Relaxed structures from a DFT study of Mn on Ru's site at the I2 stacking fault on (0001) in Ru (P63/mmc)

They can include metastable forms and reference structures, such as a clean host or a free molecule. Learned potentials proposed many of the starting structures, and made any amorphous part.

A guest at one site (MnRu143, net moment 2.1 μB), relaxed in r2SCAN:
144
Lattice="8.1128 -4.6839 0 0 9.3679 0 -1.3521 -0.7807 25.6536" pbc="T T T"
Ru 6.762 -3.898 2.089
Ru 2.703 -1.564 2.089
Ru 5.409 -1.56 2.089
Mn 1.354 0.782 2.093
Ru 4.058 0.785 2.089
Ru 6.762 0.782 2.089
Ru -0.003 3.123 2.089
Ru 2.709 3.122 2.089
Ru 5.411 3.124 2.088
Ru 1.353 5.464 2.089
Ru 4.058 5.465 2.089
Ru 0.005 7.805 2.089
Ru 4.061 -2.34 4.223
Ru 6.768 -2.341 4.219
Ru 0.007 0.004 4.234
Ru 2.705 0.004 4.234
Ru 5.413 0.001 4.224
Ru 1.356 2.34 4.234
Ru 4.058 2.343 4.219
Ru 6.764 2.345 4.223
Ru 0.004 4.687 4.223
Ru 2.707 4.687 4.224
Ru 5.412 4.685 4.223
Ru 1.357 7.031 4.219
Ru 6.76 -3.901 6.365
Ru 2.704 -1.563 6.366
Ru 5.409 -1.562 6.359
Ru 1.353 0.781 6.353
Ru 4.058 0.783 6.365
Ru 6.761 0.781 6.363
Ru -0.002 3.123 6.366
Ru 2.707 3.123 6.365
Ru 5.409 3.123 6.36
Ru 1.352 5.466 6.359
Ru 4.057 5.465 6.363
Ru 0.001 7.805 6.365
Ru 4.059 -2.341 8.475
Ru 6.763 -2.341 8.471
Ru 0.002 0.001 8.474
Ru 2.706 0.001 8.475
Ru 5.411 0.001 8.475
Ru 1.354 2.343 8.475
Ru 4.058 2.343 8.471
Ru 6.763 2.343 8.475
Ru 0.002 4.686 8.475
Ru 2.706 4.685 8.475
Ru 5.41 4.685 8.475
Ru 1.354 7.028 8.471
Ru 6.753 -3.911 10.609
Ru 2.696 -1.567 10.611
Ru 5.398 -1.565 10.607
Ru 1.341 0.775 10.599
Ru 4.048 0.773 10.609
Ru 6.75 0.775 10.606
Ru -0.009 3.118 10.611
Ru 2.694 3.119 10.609
Ru 5.4 3.118 10.609
Ru 1.344 5.457 10.607
Ru 4.046 5.459 10.606
Ru -0.01 7.803 10.609
Ru 5.42 -3.117 12.839
Ru 1.364 -0.778 12.838
Ru 4.065 -0.776 12.834
Ru 6.772 -0.777 12.837
Ru 0.008 1.57 12.838
Ru 2.715 1.567 12.839
Ru 5.416 1.568 12.836
Ru 1.36 3.909 12.834
Ru 4.066 3.906 12.836
Ru 6.769 3.908 12.835
Ru 0.01 6.252 12.839
Ru 2.713 6.253 12.837
Ru 4.055 -2.343 14.97
Ru 6.759 -2.343 14.969
Ru -0.002 -0.001 14.972
Ru 2.702 -0.001 14.97
Ru 5.406 -0.001 14.97
Ru 1.351 2.341 14.97
Ru 4.054 2.341 14.97
Ru 6.759 2.341 14.969
Ru -0.002 4.683 14.97
Ru 2.702 4.683 14.97
Ru 5.407 4.683 14.969
Ru 1.35 7.025 14.969
Ru 5.408 -3.123 17.083
Ru 1.351 -0.78 17.081
Ru 4.056 -0.781 17.082
Ru 6.76 -0.781 17.082
Ru 0 1.56 17.081
Ru 2.703 1.561 17.084
Ru 5.409 1.56 17.082
Ru 1.352 3.903 17.082
Ru 4.056 3.904 17.082
Ru 6.761 3.903 17.08
Ru -0.001 6.245 17.083
Ru 2.704 6.244 17.082
Ru 4.053 -2.344 19.221
Ru 6.756 -2.345 19.219
Ru -0.004 -0.002 19.23
Ru 2.7 -0.002 19.22
Ru 5.405 -0.002 19.222
Ru 1.348 2.339 19.22
Ru 4.052 2.34 19.22
Ru 6.758 2.341 19.219
Ru -0.004 4.682 19.221
Ru 2.701 4.682 19.222
Ru 5.406 4.682 19.219
Ru 1.347 7.024 19.219
Ru 5.407 -3.124 21.359
Ru 1.351 -0.782 21.355
Ru 4.056 -0.781 21.354
Ru 6.758 -0.781 21.354
Ru -0.001 1.561 21.355
Ru 2.702 1.56 21.359
Ru 5.407 1.56 21.354
Ru 1.351 3.903 21.354
Ru 4.054 3.903 21.354
Ru 6.759 3.902 21.355
Ru -0.002 6.245 21.359
Ru 2.703 6.243 21.354
Ru 4.054 -2.343 23.487
Ru 6.756 -2.343 23.48
Ru -0.002 -0.001 23.493
Ru 2.704 0 23.481
Ru 5.406 -0.002 23.484
Ru 1.352 2.342 23.481
Ru 4.054 2.34 23.487
Ru 6.759 2.338 23.481
Ru -0.002 4.683 23.487
Ru 2.702 4.682 23.484
Ru 5.405 4.684 23.481
Ru 1.349 7.022 23.48
Ru 2.708 -3.121 25.613
Ru 5.414 -3.123 25.617
Ru -1.346 -0.777 25.601
Ru 1.35 -0.777 25.603
Ru 4.059 -0.78 25.613
Ru 0.002 1.558 25.603
Ru 2.704 1.561 25.617
Ru 5.41 1.563 25.613
Ru -1.349 3.905 25.613
Ru 1.354 3.905 25.613
Ru 4.058 3.904 25.613
Ru 0.003 6.25 25.617

A guest at one site (MnRu143, net moment 2.5 μB), relaxed in r2SCAN:
144
Lattice="8.1128 -4.6839 0 0 9.3679 0 -1.3521 -0.7807 25.6536" pbc="T T T"
Ru 6.763 -3.902 2.087
Ru 2.706 -1.56 2.086
Ru 5.411 -1.561 2.089
Ru 1.353 0.781 2.098
Ru 4.057 0.782 2.087
Ru 6.762 0.782 2.089
Ru 0.001 3.123 2.086
Ru 2.706 3.123 2.087
Ru 5.409 3.123 2.088
Ru 1.354 5.466 2.089
Ru 4.058 5.465 2.089
Ru 0.002 7.808 2.087
Ru 4.061 -2.341 4.221
Ru 6.765 -2.339 4.229
Ru 0.004 0.002 4.221
Ru 2.709 0.002 4.222
Ru 5.414 0.002 4.22
Ru 1.356 2.345 4.222
Ru 4.06 2.344 4.23
Ru 6.764 2.343 4.221
Ru 0.003 4.687 4.221
Ru 2.709 4.687 4.22
Ru 5.411 4.686 4.221
Ru 1.356 7.028 4.229
Ru 6.763 -3.903 6.356
Ru 2.705 -1.56 6.355
Ru 5.411 -1.562 6.367
Ru 1.353 0.781 6.366
Ru 4.056 0.78 6.358
Ru 6.762 0.781 6.361
Ru 0.001 3.122 6.355
Ru 2.704 3.123 6.358
Ru 5.407 3.122 6.366
Ru 1.353 5.467 6.367
Ru 4.057 5.465 6.361
Ru 0.001 7.808 6.356
Ru 4.059 -2.342 8.469
Ru 6.771 -2.346 8.481
Ru 0.007 0.004 8.47
Ru 2.7 0.004 8.473
Ru 5.412 0.001 8.469
Ru 1.354 2.336 8.473
Ru 4.051 2.339 8.48
Ru 6.763 2.343 8.469
Ru 0.002 4.686 8.469
Ru 2.707 4.687 8.469
Ru 5.41 4.685 8.469
Ru 1.354 7.037 8.481
Ru 6.721 -3.916 10.611
Ru 2.718 -1.588 10.61
Ru 5.397 -1.565 10.605
Mn 1.343 0.776 10.644
Ru 4.076 0.767 10.611
Ru 6.75 0.776 10.602
Ru -0.016 3.148 10.61
Ru 2.702 3.147 10.611
Ru 5.402 3.119 10.605
Ru 1.343 5.456 10.605
Ru 4.047 5.458 10.602
Ru -0.031 7.779 10.611
Ru 5.431 -3.112 12.839
Ru 1.361 -0.8 12.847
Ru 4.053 -0.769 12.827
Ru 6.771 -0.789 12.839
Ru -0.012 1.579 12.847
Ru 2.731 1.577 12.846
Ru 5.405 1.572 12.838
Ru 1.361 3.894 12.827
Ru 4.064 3.895 12.838
Ru 6.782 3.916 12.829
Ru 0.021 6.26 12.839
Ru 2.702 6.258 12.839
Ru 4.055 -2.343 14.97
Ru 6.759 -2.343 14.969
Ru 0 0 14.969
Ru 2.702 0 14.969
Ru 5.407 -0.002 14.971
Ru 1.351 2.34 14.969
Ru 4.054 2.34 14.968
Ru 6.758 2.341 14.971
Ru -0.002 4.683 14.97
Ru 2.702 4.683 14.971
Ru 5.406 4.683 14.971
Ru 1.35 7.025 14.969
Ru 5.407 -3.123 17.083
Ru 1.351 -0.78 17.084
Ru 4.055 -0.78 17.078
Ru 6.76 -0.78 17.082
Ru 0 1.56 17.084
Ru 2.702 1.56 17.085
Ru 5.409 1.561 17.082
Ru 1.352 3.902 17.078
Ru 4.056 3.904 17.082
Ru 6.761 3.904 17.078
Ru -0.001 6.244 17.083
Ru 2.704 6.244 17.082
Ru 4.053 -2.344 19.222
Ru 6.756 -2.344 19.219
Ru -0.005 -0.003 19.224
Ru 2.701 -0.003 19.222
Ru 5.404 -0.003 19.223
Ru 1.348 2.34 19.222
Ru 4.052 2.34 19.218
Ru 6.757 2.341 19.222
Ru -0.004 4.682 19.222
Ru 2.7 4.682 19.223
Ru 5.405 4.681 19.222
Ru 1.348 7.023 19.219
Ru 5.407 -3.123 21.357
Ru 1.351 -0.782 21.357
Ru 4.055 -0.782 21.353
Ru 6.759 -0.782 21.354
Ru -0.001 1.561 21.357
Ru 2.703 1.561 21.357
Ru 5.407 1.56 21.354
Ru 1.351 3.902 21.353
Ru 4.054 3.902 21.354
Ru 6.759 3.903 21.354
Ru -0.001 6.244 21.357
Ru 2.703 6.244 21.354
Ru 4.054 -2.343 23.485
Ru 6.758 -2.343 23.482
Ru -0.003 -0.002 23.486
Ru 2.702 -0.001 23.484
Ru 5.406 -0.002 23.486
Ru 1.35 2.341 23.484
Ru 4.054 2.341 23.483
Ru 6.759 2.34 23.484
Ru -0.002 4.683 23.485
Ru 2.701 4.682 23.486
Ru 5.406 4.683 23.484
Ru 1.35 7.024 23.482
Ru 2.706 -3.122 25.614
Ru 5.411 -3.122 25.615
Ru -1.349 -0.779 25.61
Ru 1.354 -0.779 25.611
Ru 4.059 -0.779 25.613
Ru 0.002 1.562 25.611
Ru 2.706 1.562 25.615
Ru 5.411 1.562 25.614
Ru -1.35 3.905 25.614
Ru 1.355 3.905 25.613
Ru 4.059 3.905 25.614
Ru 0.002 6.247 25.615

A guest at one site (MnRu143, net moment 1.9 μB), relaxed in r2SCAN:
144
Lattice="8.1128 -4.6839 0 0 9.3679 0 -1.3521 -0.7807 25.6536" pbc="T T T"
Ru 6.762 -3.903 2.09
Ru 2.705 -1.56 2.094
Ru 5.41 -1.56 2.087
Ru 1.354 0.782 2.09
Ru 4.058 0.782 2.087
Ru 6.762 0.781 2.087
Ru 0.002 3.122 2.094
Ru 2.706 3.124 2.087
Ru 5.411 3.124 2.094
Ru 1.354 5.465 2.087
Ru 4.058 5.466 2.087
Ru 0.001 7.807 2.09
Ru 4.06 -2.339 4.226
Ru 6.765 -2.336 4.218
Ru 0.004 0.002 4.234
Ru 2.711 0.001 4.218
Ru 5.413 0.002 4.223
Ru 1.356 2.347 4.218
Ru 4.061 2.344 4.226
Ru 6.762 2.342 4.219
Ru 0.004 4.686 4.226
Ru 2.708 4.686 4.223
Ru 5.409 4.685 4.219
Ru 1.359 7.027 4.218
Ru 6.766 -3.906 6.348
Ru 1.349 0.779 6.348
Ru 0 7.813 6.348
Ru 2.7 -1.559 6.364
Ru 5.409 -1.561 6.362
Ru 4.057 0.781 6.362
Ru 6.761 0.781 6.363
Ru 0 3.118 6.364
Ru 2.704 3.123 6.362
Ru 5.414 3.126 6.364
Ru 1.353 5.465 6.362
Ru 4.057 5.465 6.363
Ru 4.058 -2.34 8.473
Ru 6.768 -2.341 8.474
Mn 0.002 0.001 8.494
Ru 2.703 -0.004 8.474
Ru 5.411 0.001 8.474
Ru 1.348 2.343 8.474
Ru 4.058 2.343 8.473
Ru 6.761 2.349 8.475
Ru 0.002 4.685 8.473
Ru 2.706 4.685 8.474
Ru 5.415 4.681 8.475
Ru 1.356 7.032 8.474
Ru 6.738 -3.9 10.63
Ru 2.689 -1.566 10.602
Ru 5.4 -1.572 10.605
Ru 1.358 0.784 10.631
Ru 4.043 0.78 10.606
Ru 6.757 0.777 10.606
Ru -0.011 3.112 10.602
Ru 2.697 3.111 10.606
Ru 5.402 3.119 10.602
Ru 1.339 5.462 10.605
Ru 4.051 5.463 10.606
Ru -0.008 7.785 10.63
Ru 5.42 -3.121 12.826
Ru 1.357 -0.772 12.838
Ru 4.07 -0.776 12.84
Ru 6.768 -0.771 12.839
Ru 0.01 1.561 12.838
Ru 2.706 1.562 12.824
Ru 5.417 1.563 12.839
Ru 1.363 3.912 12.84
Ru 4.062 3.909 12.839
Ru 6.773 3.91 12.84
Ru 2.717 6.247 12.839
Ru 0.007 6.255 12.826
Ru 4.053 -2.342 14.97
Ru 6.757 -2.343 14.971
Ru -0.002 -0.001 14.973
Ru 2.703 -0.001 14.971
Ru 5.407 -0.001 14.966
Ru 1.351 2.341 14.971
Ru 4.055 2.341 14.971
Ru 6.759 2.34 14.971
Ru -0.002 4.681 14.97
Ru 2.702 4.683 14.966
Ru 5.406 4.684 14.971
Ru 1.349 7.023 14.971
Ru 5.408 -3.122 17.081
Ru 1.352 -0.782 17.082
Ru 4.056 -0.781 17.084
Ru 6.76 -0.781 17.083
Ru -0.001 1.562 17.082
Ru 2.704 1.561 17.08
Ru 5.408 1.561 17.083
Ru 1.352 3.903 17.084
Ru 4.056 3.903 17.083
Ru 6.759 3.902 17.083
Ru 0 6.244 17.081
Ru 2.704 6.245 17.083
Ru 4.052 -2.344 19.221
Ru 6.757 -2.345 19.223
Ru -0.005 -0.003 19.22
Ru 2.7 -0.002 19.221
Ru 5.405 -0.002 19.218
Ru 1.349 2.339 19.221
Ru 4.053 2.34 19.223
Ru 6.757 2.34 19.222
Ru -0.004 4.681 19.221
Ru 2.7 4.682 19.218
Ru 5.405 4.682 19.222
Ru 1.348 7.024 19.223
Ru 5.407 -3.123 21.354
Ru 1.351 -0.781 21.355
Ru 4.055 -0.781 21.356
Ru 6.759 -0.782 21.355
Ru -0.001 1.561 21.355
Ru 2.703 1.561 21.354
Ru 5.407 1.56 21.355
Ru 1.351 3.903 21.356
Ru 4.054 3.902 21.355
Ru 6.76 3.903 21.359
Ru -0.001 6.244 21.354
Ru 2.702 6.244 21.355
Ru 4.054 -2.343 23.485
Ru 6.758 -2.344 23.486
Ru -0.002 -0.001 23.482
Ru 2.702 -0.001 23.484
Ru 5.407 -0.001 23.483
Ru 1.35 2.341 23.484
Ru 4.055 2.341 23.486
Ru 6.758 2.341 23.482
Ru -0.002 4.682 23.485
Ru 2.702 4.683 23.483
Ru 5.407 4.682 23.482
Ru 1.349 7.024 23.486
Ru 2.706 -3.121 25.613
Ru 5.411 -3.121 25.611
Ru -1.35 -0.779 25.62
Ru 1.354 -0.779 25.611
Ru 4.059 -0.779 25.614
Ru 0.002 1.562 25.611
Ru 2.707 1.563 25.612
Ru 5.411 1.564 25.611
Ru -1.35 3.904 25.613
Ru 1.355 3.905 25.614
Ru 4.06 3.904 25.611
Ru 0.003 6.247 25.611

A guest at one site (MnRu143, net moment 1.6 μB), relaxed in r2SCAN:
144
Lattice="8.1128 -4.6839 0 0 9.3679 0 -1.3521 -0.7807 25.6536" pbc="T T T"
Ru 6.761 -3.901 2.087
Ru 2.705 -1.562 2.086
Ru 5.41 -1.561 2.091
Ru 1.354 0.782 2.099
Ru 4.06 0.783 2.087
Ru 6.762 0.782 2.088
Ru 0 3.124 2.086
Ru 2.708 3.124 2.087
Ru 5.41 3.123 2.091
Ru 1.354 5.466 2.091
Ru 4.058 5.465 2.088
Ru 0.002 7.806 2.087
Ru 4.062 -2.34 4.222
Ru 6.767 -2.34 4.226
Ru 0.008 0.005 4.214
Ru 2.703 0.005 4.214
Ru 5.413 0.001 4.223
Ru 1.356 2.339 4.214
Ru 4.059 2.343 4.226
Ru 6.763 2.345 4.222
Ru 0.004 4.687 4.222
Ru 2.708 4.687 4.223
Ru 5.412 4.685 4.222
Ru 1.357 7.031 4.226
Ru 6.761 -3.899 6.361
Ru 2.702 -1.565 6.362
Ru 5.408 -1.561 6.362
Mn 1.354 0.782 6.364
Ru 4.057 0.785 6.361
Ru 6.761 0.781 6.362
Ru -0.004 3.122 6.362
Ru 2.708 3.121 6.361
Ru 5.41 3.123 6.362
Ru 1.352 5.464 6.362
Ru 4.057 5.465 6.362
Ru 0.004 7.805 6.361
Ru 4.06 -2.341 8.474
Ru 6.765 -2.342 8.471
Ru 0.008 0.005 8.48
Ru 2.698 0.006 8.48
Ru 5.411 -0.001 8.474
Ru 1.354 2.334 8.48
Ru 4.057 2.342 8.471
Ru 6.761 2.343 8.474
Ru 0.003 4.686 8.474
Ru 2.705 4.686 8.474
Ru 5.41 4.684 8.474
Ru 1.354 7.029 8.471
Ru 6.749 -3.913 10.61
Ru 2.699 -1.567 10.612
Ru 5.398 -1.566 10.603
Ru 1.341 0.774 10.597
Ru 4.05 0.771 10.61
Ru 6.75 0.774 10.608
Ru -0.008 3.121 10.612
Ru 2.693 3.122 10.61
Ru 5.401 3.118 10.605
Ru 1.343 5.458 10.603
Ru 4.045 5.459 10.608
Ru -0.014 7.801 10.61
Ru 5.42 -3.118 12.837
Ru 1.362 -0.78 12.84
Ru 4.064 -0.774 12.835
Ru 6.773 -0.776 12.836
Ru 0.005 1.569 12.84
Ru 2.718 1.569 12.841
Ru 5.415 1.566 12.835
Ru 1.361 3.907 12.835
Ru 4.063 3.907 12.835
Ru 6.772 3.91 12.835
Ru 0.01 6.253 12.837
Ru 2.714 6.253 12.836
Ru 4.054 -2.343 14.97
Ru 6.759 -2.343 14.969
Ru -0.002 -0.001 14.971
Ru 2.702 -0.001 14.969
Ru 5.407 -0.001 14.971
Ru 1.35 2.341 14.969
Ru 4.055 2.341 14.97
Ru 6.759 2.341 14.97
Ru -0.002 4.683 14.97
Ru 2.702 4.683 14.971
Ru 5.406 4.683 14.97
Ru 1.35 7.025 14.969
Ru 5.408 -3.123 17.083
Ru 1.351 -0.781 17.083
Ru 4.056 -0.781 17.082
Ru 6.76 -0.78 17.082
Ru 0 1.561 17.083
Ru 2.704 1.561 17.083
Ru 5.408 1.56 17.082
Ru 1.352 3.903 17.082
Ru 4.056 3.904 17.082
Ru 6.76 3.903 17.082
Ru -0.001 6.245 17.083
Ru 2.704 6.244 17.082
Ru 4.053 -2.344 19.222
Ru 6.757 -2.344 19.22
Ru -0.004 -0.003 19.225
Ru 2.701 -0.002 19.221
Ru 5.404 -0.003 19.222
Ru 1.349 2.34 19.221
Ru 4.053 2.34 19.22
Ru 6.757 2.34 19.221
Ru -0.003 4.682 19.222
Ru 2.7 4.681 19.222
Ru 5.405 4.682 19.221
Ru 1.348 7.023 19.22
Ru 5.407 -3.123 21.356
Ru 1.351 -0.781 21.354
Ru 4.055 -0.782 21.355
Ru 6.759 -0.781 21.355
Ru -0.001 1.561 21.354
Ru 2.703 1.561 21.356
Ru 5.407 1.56 21.355
Ru 1.351 3.903 21.355
Ru 4.055 3.903 21.355
Ru 6.76 3.903 21.354
Ru -0.002 6.244 21.356
Ru 2.703 6.244 21.355
Ru 4.054 -2.343 23.485
Ru 6.758 -2.344 23.483
Ru -0.002 -0.001 23.49
Ru 2.702 -0.001 23.483
Ru 5.406 -0.001 23.485
Ru 1.35 2.34 23.483
Ru 4.054 2.341 23.485
Ru 6.759 2.341 23.483
Ru -0.002 4.683 23.485
Ru 2.702 4.683 23.485
Ru 5.407 4.683 23.483
Ru 1.349 7.025 23.483
Ru 2.707 -3.122 25.613
Ru 5.412 -3.122 25.617
Ru -1.35 -0.779 25.613
Ru 1.355 -0.78 25.614
Ru 4.059 -0.779 25.613
Ru 0.002 1.563 25.614
Ru 2.706 1.562 25.616
Ru 5.411 1.562 25.613
Ru -1.35 3.905 25.613
Ru 1.355 3.905 25.613
Ru 4.059 3.905 25.613
Ru 0.002 6.247 25.617

A guest at one site (MnRu143, net moment 1.9 μB), relaxed in r2SCAN:
144
Lattice="8.1128 -4.6839 0 0 9.3679 0 -1.3521 -0.7807 25.6536" pbc="T T T"
Ru 6.766 -3.904 2.099
Ru 2.704 -1.559 2.085
Ru 5.409 -1.561 2.09
Ru 1.35 0.78 2.099
Ru 4.058 0.783 2.09
Ru 6.763 0.781 2.089
Ru 0.001 3.121 2.085
Ru 2.707 3.123 2.09
Ru 5.412 3.125 2.085
Ru 1.353 5.465 2.09
Ru 4.058 5.467 2.089
Ru 0.002 7.812 2.099
Ru 4.06 -2.339 4.22
Ru 6.765 -2.337 4.227
Ru 0.004 0.002 4.213
Ru 2.71 0.001 4.226
Ru 5.413 0.002 4.223
Ru 1.356 2.346 4.226
Ru 4.061 2.345 4.221
Ru 6.763 2.343 4.226
Ru 0.004 4.686 4.22
Ru 2.708 4.686 4.223
Ru 5.411 4.685 4.226
Ru 1.358 7.027 4.227
Ru 6.761 -3.903 6.361
Ru 2.705 -1.56 6.359
Ru 5.409 -1.56 6.363
Ru 1.353 0.781 6.362
Ru 4.058 0.78 6.363
Ru 6.761 0.781 6.363
Ru 0.001 3.122 6.359
Ru 2.705 3.124 6.363
Ru 5.41 3.123 6.359
Ru 1.354 5.464 6.363
Ru 4.056 5.465 6.363
Ru 0 7.807 6.361
Ru 4.058 -2.341 8.474
Ru 6.763 -2.341 8.476
Ru 0.002 0.001 8.469
Ru 2.706 0.001 8.476
Ru 5.41 0.001 8.474
Ru 1.354 2.343 8.476
Ru 4.059 2.343 8.474
Ru 6.763 2.344 8.475
Ru 0.002 4.684 8.474
Ru 2.706 4.685 8.474
Ru 5.411 4.685 8.475
Ru 1.354 7.027 8.476
Ru 6.75 -3.908 10.609
Ru 2.694 -1.567 10.606
Ru 5.399 -1.567 10.606
Ru 1.343 0.776 10.61
Ru 4.047 0.775 10.607
Ru 6.752 0.776 10.607
Ru -0.01 3.117 10.606
Ru 2.695 3.117 10.607
Ru 5.399 3.117 10.606
Ru 1.343 5.459 10.606
Ru 4.047 5.459 10.607
Ru -0.009 7.799 10.609
Ru 5.418 -3.117 12.836
Ru 1.361 -0.775 12.836
Ru 4.067 -0.774 12.838
Ru 6.77 -0.774 12.838
Ru 0.009 1.567 12.836
Ru 2.712 1.566 12.835
Ru 5.418 1.566 12.837
Ru 1.363 3.909 12.838
Ru 4.065 3.909 12.837
Ru 6.772 3.91 12.842
Ru 2.714 6.25 12.838
Ru 0.01 6.25 12.836
Ru 4.054 -2.343 14.97
Ru 6.759 -2.343 14.971
Ru -0.002 -0.001 14.969
Ru 2.702 -0.001 14.97
Ru 5.407 -0.001 14.97
Ru 1.35 2.341 14.97
Ru 4.055 2.341 14.971
Ru 6.759 2.341 14.968
Ru -0.002 4.682 14.97
Ru 2.703 4.683 14.97
Ru 5.407 4.683 14.968
Ru 1.35 7.025 14.971
Ru 5.408 -3.123 17.08
Ru 1.351 -0.781 17.081
Ru 4.056 -0.781 17.082
Ru 6.76 -0.782 17.083
Ru -0.001 1.561 17.081
Ru 2.704 1.561 17.082
Ru 5.408 1.561 17.081
Ru 1.352 3.903 17.082
Ru 4.056 3.903 17.081
Ru 6.76 3.903 17.09
Ru 0 6.245 17.08
Ru 2.703 6.245 17.083
Ru 4.052 -2.344 19.22
Ru 6.757 -2.345 19.226
Ru -0.003 -0.002 19.222
Ru 2.701 -0.002 19.22
Ru 5.404 -0.003 19.22
Ru 1.348 2.34 19.22
Ru 4.054 2.34 19.225
Ru 6.757 2.339 19.222
Ru -0.004 4.681 19.22
Ru 2.7 4.682 19.22
Ru 5.404 4.682 19.222
Ru 1.347 7.024 19.226
Ru 5.407 -3.121 21.351
Ru 1.353 -0.783 21.352
Ru 4.055 -0.781 21.354
Ru 6.759 -0.782 21.358
Ru -0.002 1.563 21.352
Ru 2.703 1.56 21.358
Ru 5.405 1.559 21.353
Ru 1.351 3.902 21.354
Ru 4.053 3.901 21.353
Ru 6.759 3.902 21.364
Ru 0.001 6.243 21.351
Ru 2.702 6.245 21.358
Ru 4.053 -2.343 23.484
Ru 6.758 -2.347 23.488
Ru -0.007 -0.004 23.474
Ru 2.702 -0.001 23.484
Ru 5.407 -0.002 23.484
Ru 1.351 2.341 23.484
Ru 4.056 2.342 23.488
Ru 6.759 2.346 23.475
Ru -0.003 4.682 23.484
Ru 2.701 4.683 23.484
Ru 5.411 4.68 23.475
Ru 1.347 7.026 23.488
Ru 2.708 -3.122 25.613
Ru 5.414 -3.118 25.613
Mn -1.351 -0.78 25.616
Ru 1.355 -0.783 25.613
Ru 4.059 -0.779 25.613
Ru -0.001 1.565 25.613
Ru 2.706 1.562 25.613
Ru 5.408 1.564 25.613
Ru -1.349 3.906 25.613
Ru 1.355 3.904 25.613
Ru 4.059 3.901 25.613
Ru 0.007 6.247 25.613
